Relaxed structures from a DFT study of these cases:
- an O dangling bond (backed by one Si) with F in place of the O near the interface of SiO2 on the polar faces of 4H-SiC
- an O dangling bond (backed by one Si) near the interface of SiO2 on the polar faces of 4H-SiC

They can include metastable forms and reference structures, such as a clean host or a free molecule. Learned potentials proposed many of the starting structures, and made any amorphous part.

A periodic cell (C91FH7O62Si120), relaxed in r2SCAN:
281
Lattice="11.0972 0 0 -0.4268 11.089 0 -0.8096 0.6209 25.9901" pbc="T T T"
C 4.061 4.632 0.5
C 4.931 1.631 0.643
C 3.17 7.622 0.622
C 7.96 1.038 0.731
C 0.972 5.298 0.722
C 6.157 6.86 0.695
C 8.276 9.025 0.696
C 10.85 0.109 0.757
C 1.885 2.379 0.753
C 10.013 3.048 0.778
C 7.032 3.887 0.772
C 9.183 6.064 0.808
C 0.182 8.286 0.796
C 5.302 9.813 0.777
C 2.317 10.557 0.752
Si 3.625 2.896 1.23
Si 2.754 5.85 1.166
Si 6.595 2.172 1.343
Si 5.738 5.127 1.29
Si 7.853 7.318 1.347
Si 4.877 8.083 1.328
Si 1.895 8.815 1.337
Si 7.032 10.318 1.266
Si 1.459 0.659 1.374
Si 0.605 3.576 1.378
Si 8.737 4.315 1.384
Si -0.226 6.582 1.429
Si 9.983 9.497 1.372
Si 4.032 11.04 1.357
Si 9.632 1.362 1.489
C 2.75 5.841 3.121
C 6.594 2.149 3.23
C 3.619 2.896 3.158
C 5.728 5.109 3.19
C 7.875 7.317 3.229
C 4.877 8.07 3.212
C 1.904 8.803 3.226
C 7.033 10.309 3.186
C 4.034 11.034 3.236
C 1.468 0.666 3.254
C 9.601 1.386 3.324
C 0.618 3.607 3.256
C 8.735 4.354 3.257
C -0.222 6.57 3.282
C 10 9.519 3.253
Si 5.309 3.385 3.838
Si 2.34 4.124 3.817
Si 4.448 6.339 3.82
Si 1.496 7.07 3.847
Si 6.591 8.569 3.832
Si 6.17 0.427 3.857
Si 3.184 1.176 3.852
Si 0.21 1.893 3.916
Si 8.298 2.63 3.886
Si 10.445 4.842 3.887
Si 7.438 5.592 3.85
Si 9.581 7.802 3.884
Si 3.606 9.305 3.861
Si 0.618 10.024 3.876
Si 8.726 10.749 3.894
C 6.169 0.416 5.75
C 5.312 3.38 5.74
C 2.343 4.125 5.73
C 7.441 5.595 5.742
C 4.453 6.342 5.725
C 1.493 7.072 5.743
C 6.589 8.564 5.733
C 3.183 1.172 5.756
C 0.2 1.896 5.79
C 8.296 2.631 5.766
C 10.442 4.849 5.766
C 9.584 7.806 5.766
C 3.607 9.303 5.756
C 0.621 10.029 5.77
C 8.724 10.754 5.775
Si 1.481 0.668 6.402
Si 9.578 1.395 6.385
Si 6.585 2.137 6.377
Si 3.612 2.892 6.385
Si 0.639 3.628 6.38
Si 8.727 4.36 6.372
Si 5.729 5.11 6.36
Si 2.762 5.843 6.381
Si -0.217 6.578 6.371
Si 7.864 7.327 6.362
Si 4.884 8.066 6.37
Si 1.907 8.797 6.388
Si 10.01 9.531 6.398
Si 7.015 10.277 6.394
Si 4.036 11.025 6.389
C 8.73 4.359 8.249
C 5.726 5.113 8.244
C -0.213 6.584 8.247
C 7.862 7.334 8.238
C 1.479 0.672 8.291
C 9.577 1.393 8.258
C 6.581 2.129 8.26
C 3.613 2.887 8.285
C 0.644 3.63 8.258
C 2.759 5.844 8.28
C 4.886 8.066 8.266
C 1.906 8.799 8.279
C 10.011 9.537 8.282
C 7.014 10.281 8.286
C 4.034 11.023 8.286
Si 6.992 3.86 8.841
Si 9.162 6.116 8.83
Si 7.874 0.92 8.918
Si 4.882 1.654 8.941
Si 1.909 2.403 8.927
Si 10.039 3.109 8.854
Si 4.033 4.61 8.921
Si 1.052 5.349 8.913
Si 6.163 6.833 8.892
Si 3.188 7.568 8.92
Si 0.197 8.303 8.905
Si 8.296 9.048 8.906
Si 5.308 9.786 8.924
Si 2.331 10.525 8.918
Si -0.664 11.268 8.911
C 10.05 3.099 10.715
C 6.983 3.851 10.692
C 9.161 6.123 10.68
C 7.877 0.925 10.828
C 1.907 2.413 10.833
C 4.036 4.612 10.829
C 1.051 5.347 10.822
C 6.165 6.832 10.79
C 3.191 7.571 10.827
C 0.192 8.299 10.796
C 8.295 9.048 10.801
C 5.308 9.787 10.83
C 2.327 10.527 10.807
C -0.669 11.277 10.803
C 4.879 1.653 10.872
Si 8.731 4.358 11.111
Si 1.472 0.678 11.417
Si 5.769 5.095 11.398
Si -0.258 6.565 11.405
Si 7.881 7.302 11.396
Si 1.895 8.804 11.429
Si 10.012 9.547 11.406
Si 7.02 10.282 11.447
Si 9.586 1.429 11.46
Si 6.605 2.167 11.457
Si 3.599 2.903 11.508
Si 0.603 3.626 11.462
Si 2.763 5.847 11.462
Si 4.9 8.063 11.471
Si 4.02 11.002 11.488
C 8.737 4.343 12.835
C 1.475 0.681 13.271
C 5.813 5.083 13.28
C -0.287 6.538 13.308
C 7.899 7.274 13.294
C 1.874 8.802 13.306
C 10.014 9.563 13.277
C 7.021 10.282 13.336
C 9.583 1.457 13.435
C 6.618 2.179 13.392
C 0.564 3.633 13.412
C 2.781 5.863 13.369
C 4.917 8.058 13.415
C 4.018 10.984 13.413
C 3.581 2.922 13.473
Si 7.635 5.441 13.81
Si 8.357 2.882 13.893
Si 10.194 4.796 13.862
Si 4.552 6.301 13.933
Si 1.418 7.077 13.908
Si 9.595 7.819 13.859
Si 0.614 10.055 13.903
Si 8.729 10.785 13.943
Si 6.169 0.429 13.969
Si 3.156 1.148 13.982
Si 0.225 1.882 14.005
Si 5.345 3.414 13.972
Si 6.66 8.53 13.973
Si 3.554 9.22 14.042
Si 2.245 4.198 14.051
C 8.717 4.411 15.159
H 1.258 7.148 15.355
O 9.536 7.949 15.493
O 0.653 10.231 15.55
O 6.071 0.429 15.589
O 2.948 1.024 15.615
O 0.433 1.691 15.645
O 5.51 3.623 15.608
O 4.791 6.166 15.566
O 6.984 8.566 15.61
O 8.727 10.524 15.577
O 2.003 4.484 15.671
O 3.328 8.943 15.661
Si 8.484 9.011 16.14
Si 1.496 0.579 16.234
H 8.702 4.449 16.244
Si 5.188 4.915 16.531
Si 6.244 0.733 17.147
Si 2.401 5.134 17.108
O 2.435 6.752 17.112
Si 3.074 8.248 17.119
O 7.511 1.735 17.306
O 3.885 4.579 17.43
O 4.926 1.472 17.746
O 6.287 5.272 17.659
O 8.752 8.964 17.711
O 1.622 0.432 17.84
O 4.536 8.172 17.796
O 6.084 10.395 17.878
F 9.997 1.565 17.992
O 2.087 9.117 18.067
O 1.503 4.577 18.336
Si 8.6 2.151 18.41
O 8.769 3.757 18.52
Si 5.577 9.054 18.644
O 8.962 6.477 18.692
Si 8.393 7.982 18.939
Si 1.472 10.337 18.937
O 6.78 8.052 19.05
Si 4.571 2.214 19.147
O 3.007 2.596 19.277
Si 5.898 5.036 19.256
O 5.504 3.481 19.426
Si 8.727 5.074 19.48
Si 1.89 3.692 19.651
H 4.857 5.936 19.739
O 0.057 10.025 19.652
O 8.146 1.446 19.788
O 4.852 9.543 19.989
O 7.252 5.213 20.13
O 0.533 2.979 20.191
O 2.504 10.674 20.166
O 4.98 1.153 20.287
O 9.05 8.579 20.277
O 9.824 4.865 20.639
Si 4.056 10.759 20.671
Si 10.091 9.686 20.82
O 2.438 4.639 20.88
Si 8.664 1.16 21.293
Si -0.504 3.593 21.293
O 9.245 10.979 21.31
O 9.524 2.472 21.721
O 1.054 6.691 21.75
O -0.226 9.022 22.074
O 7.345 0.932 22.22
Si 1.658 5.243 22.174
O 4.513 10.667 22.225
O 0.42 4.207 22.496
Si 0.199 7.632 22.755
Si 5.615 11.518 23.073
O 9.968 6.792 23.197
O 2.536 5.51 23.507
O 5.216 1.565 23.837
O 1.148 7.911 24.043
O 8.835 4.458 24.093
O 4.111 3.699 24.221
O 9.765 2.03 24.311
O 5.082 5.988 24.308
O 3.939 8.182 24.265
O 6.68 8.242 24.275
O 2.385 10.114 24.329
O 8.706 10.376 24.327
O 6.156 10.645 24.306
O -0.002 11.235 24.327
O 2.618 1.583 24.363
Si 9.592 5.875 24.468
Si 3.682 5.175 24.607
Si 4.071 2.204 24.752
Si 5.323 7.511 24.818
Si 2.444 8.559 24.763
Si 7.317 9.667 24.834
Si 1.498 11.317 24.9
Si 9.632 11.625 24.884
Si 8.798 3.121 25.042
O 7.446 2.139 25.32
O -0.092 5.663 25.281
O 8.55 6.762 25.349
H 0.994 3.012 25.648
H 6.254 4.495 25.667
H -0.647 8.86 25.69
H 4.46 10.445 25.675

A periodic cell (C91FH7O62Si120), relaxed in HSE06:
281
Lattice="11.0972 0 0 -0.4268 11.089 0 -0.8096 0.6209 25.9901" pbc="T T T"
C 4.058 4.632 0.513
C 3.166 7.623 0.637
C 7.963 1.046 0.743
C 4.934 1.632 0.659
C 0.969 5.298 0.733
C 6.154 6.862 0.713
C 8.272 9.031 0.712
C 10.85 0.113 0.779
C 1.886 2.38 0.772
C 10.014 3.05 0.803
C 7.031 3.889 0.789
C 9.184 6.067 0.814
C 0.181 8.289 0.815
C 5.304 9.816 0.791
C 2.317 10.56 0.771
Si 3.627 2.896 1.244
Si 2.751 5.85 1.181
Si 5.735 5.128 1.303
Si 4.874 8.085 1.342
Si 7.033 10.326 1.283
Si 1.459 0.661 1.393
Si 6.596 2.175 1.363
Si 0.607 3.578 1.398
Si 8.736 4.319 1.401
Si -0.227 6.583 1.446
Si 7.853 7.32 1.358
Si 1.894 8.818 1.354
Si 9.98 9.499 1.388
Si 4.034 11.042 1.373
Si 9.632 1.364 1.511
C 2.75 5.842 3.13
C 6.594 2.151 3.245
C 3.62 2.897 3.169
C 5.726 5.111 3.201
C 7.875 7.319 3.239
C 4.876 8.072 3.223
C 1.905 8.804 3.239
C 7.034 10.312 3.198
C 4.034 11.035 3.249
C 1.468 0.667 3.27
C 9.602 1.387 3.342
C 0.619 3.608 3.272
C 8.735 4.356 3.271
C -0.222 6.571 3.297
C 9.999 9.52 3.267
Si 5.309 3.386 3.849
Si 2.342 4.125 3.828
Si 4.447 6.34 3.828
Si 6.591 8.571 3.84
Si 6.17 0.428 3.868
Si 3.185 1.178 3.863
Si 0.211 1.894 3.929
Si 8.298 2.632 3.897
Si 10.445 4.843 3.898
Si 7.437 5.594 3.859
Si 1.497 7.071 3.856
Si 9.581 7.803 3.893
Si 3.606 9.306 3.871
Si 0.618 10.025 3.886
Si 8.725 10.749 3.906
C 5.313 3.38 5.746
C 2.344 4.125 5.736
C 7.441 5.595 5.748
C 4.453 6.343 5.73
C 1.494 7.073 5.749
C 6.589 8.565 5.737
C 6.17 0.416 5.757
C 3.184 1.173 5.763
C 0.201 1.896 5.799
C 8.296 2.631 5.774
C 10.443 4.849 5.773
C 9.584 7.807 5.773
C 3.607 9.304 5.763
C 0.621 10.029 5.778
C 8.723 10.753 5.783
Si 1.482 0.668 6.406
Si 9.579 1.395 6.388
Si 6.585 2.137 6.38
Si 3.613 2.893 6.389
Si 0.641 3.628 6.383
Si 8.727 4.361 6.375
Si 5.729 5.111 6.362
Si 2.763 5.844 6.385
Si -0.216 6.578 6.372
Si 7.864 7.327 6.364
Si 4.884 8.067 6.373
Si 1.908 8.797 6.392
Si 10.01 9.531 6.401
Si 7.014 10.277 6.398
Si 4.037 11.026 6.393
C 8.731 4.359 8.25
C 5.726 5.113 8.243
C -0.211 6.584 8.246
C 7.862 7.334 8.237
C 1.48 0.671 8.293
C 9.577 1.392 8.257
C 6.581 2.127 8.26
C 3.614 2.887 8.285
C 0.646 3.63 8.258
C 2.76 5.843 8.28
C 4.887 8.066 8.265
C 1.908 8.798 8.279
C 10.012 9.536 8.283
C 7.014 10.281 8.287
C 4.035 11.022 8.287
Si 10.041 3.107 8.848
Si 6.992 3.859 8.835
Si 9.163 6.117 8.824
Si 7.875 0.919 8.916
Si 4.883 1.653 8.941
Si 1.911 2.403 8.925
Si 4.034 4.609 8.918
Si 1.054 5.348 8.911
Si 6.164 6.833 8.889
Si 3.189 7.567 8.917
Si 0.199 8.303 8.902
Si 8.297 9.048 8.903
Si 5.309 9.786 8.923
Si 2.333 10.524 8.916
Si -0.664 11.268 8.909
C 10.053 3.095 10.706
C 6.983 3.849 10.683
C 9.163 6.123 10.669
C 7.878 0.924 10.823
C 1.909 2.412 10.827
C 4.038 4.61 10.823
C 1.053 5.345 10.816
C 6.166 6.832 10.783
C 3.193 7.57 10.82
C 0.194 8.297 10.79
C 8.296 9.047 10.795
C 5.309 9.786 10.825
C 2.329 10.525 10.802
C -0.668 11.276 10.796
C 4.88 1.652 10.868
Si 8.733 4.356 11.088
Si 1.473 0.677 11.406
Si 6.606 2.166 11.449
Si 5.772 5.094 11.387
Si -0.257 6.563 11.394
Si 7.883 7.3 11.385
Si 1.897 8.802 11.419
Si 10.014 9.545 11.394
Si 7.021 10.281 11.438
Si 9.588 1.427 11.453
Si 3.6 2.902 11.501
Si 0.604 3.624 11.454
Si 2.765 5.845 11.452
Si 4.901 8.062 11.463
Si 4.021 11 11.482
C 8.739 4.339 12.81
C 1.477 0.679 13.257
C 5.818 5.082 13.265
C -0.285 6.533 13.292
C 7.901 7.269 13.278
C 1.876 8.799 13.294
C 10.016 9.559 13.262
C 7.021 10.28 13.324
C 9.583 1.454 13.422
C 6.622 2.179 13.379
C 0.564 3.631 13.4
C 2.785 5.86 13.355
C 4.919 8.056 13.402
C 4.019 10.982 13.405
C 3.581 2.921 13.462
Si 10.195 4.792 13.838
Si 7.64 5.436 13.787
Si 9.597 7.815 13.839
Si 8.36 2.881 13.87
Si 4.556 6.299 13.917
Si 1.421 7.073 13.89
Si 0.615 10.053 13.886
Si 8.731 10.778 13.927
Si 6.172 0.43 13.959
Si 3.155 1.146 13.97
Si 0.226 1.878 13.991
Si 5.348 3.415 13.956
Si 2.245 4.197 14.037
Si 6.665 8.526 13.954
Si 3.555 9.216 14.031
C 8.721 4.408 15.126
H 1.26 7.141 15.338
O 4.796 6.163 15.546
O 9.539 7.94 15.47
O 0.653 10.228 15.528
O 6.079 0.442 15.578
O 2.943 1.019 15.598
O 0.435 1.683 15.627
O 5.513 3.628 15.588
O 6.992 8.557 15.586
O 3.327 8.938 15.649
O 8.732 10.51 15.557
O 2 4.488 15.654
Si 8.488 8.999 16.116
Si 1.494 0.571 16.214
H 8.71 4.445 16.21
Si 5.186 4.915 16.511
Si 6.238 0.737 17.138
Si 2.4 5.138 17.088
O 2.436 6.753 17.086
Si 3.067 8.249 17.106
O 7.509 1.726 17.316
O 3.882 4.581 17.405
O 6.277 5.266 17.646
O 4.925 1.483 17.734
O 8.748 8.942 17.686
O 4.521 8.186 17.798
O 1.191 11.503 17.819
O 6.064 10.398 17.866
F 9.995 1.589 17.978
O 2.07 9.104 18.052
O 1.51 4.591 18.323
Si 8.598 2.155 18.409
O 8.75 3.761 18.513
Si 5.57 9.061 18.64
O 8.952 6.473 18.701
Si 8.387 7.981 18.925
Si 1.468 10.328 18.924
O 6.776 8.062 19.037
Si 4.559 2.219 19.133
Si 5.882 5.036 19.24
O 2.998 2.604 19.261
O 5.486 3.485 19.419
Si 8.708 5.069 19.481
Si 1.89 3.706 19.638
H 4.842 5.941 19.718
O 0.063 10.024 19.656
O 8.169 1.451 19.791
O 4.863 9.551 19.993
O 7.232 5.212 20.119
O 2.509 10.661 20.144
O 0.531 2.999 20.172
O 4.962 1.157 20.27
O 9.047 8.585 20.254
O 9.796 4.845 20.644
Si 4.055 10.764 20.661
Si 10.091 9.677 20.814
O 2.439 4.646 20.869
Si 8.675 1.154 21.294
Si -0.502 3.588 21.286
O 9.242 10.964 21.31
O 9.552 2.45 21.727
O 1.059 6.684 21.762
O -0.238 8.999 22.066
O 7.348 0.936 22.212
Si 1.664 5.235 22.172
O 4.513 10.687 22.214
O 0.426 4.201 22.481
Si 0.202 7.623 22.764
Si 5.619 11.526 23.067
O 9.979 6.781 23.221
O 2.54 5.488 23.507
O 5.222 1.566 23.844
O 1.153 7.914 24.045
O 8.835 4.458 24.127
O 4.124 3.698 24.244
O 9.754 2.03 24.336
O 5.074 5.996 24.325
O 3.935 8.188 24.286
O 6.676 8.246 24.304
O 2.376 10.116 24.35
O 6.162 10.647 24.294
O 2.628 1.582 24.384
O 8.708 10.38 24.357
O -0.002 11.251 24.353
Si 9.594 5.873 24.494
Si 3.681 5.172 24.618
Si 4.08 2.202 24.766
Si 5.316 7.516 24.838
Si 2.439 8.563 24.779
Si 7.312 9.675 24.849
Si 1.498 11.323 24.921
Si 9.63 11.63 24.909
Si 8.797 3.12 25.071
O -0.095 5.666 25.312
O 7.446 2.143 25.357
O 8.556 6.761 25.372
H 0.994 3.01 25.668
H 6.252 4.497 25.685
H -0.648 8.865 25.711
H 4.465 10.448 25.689
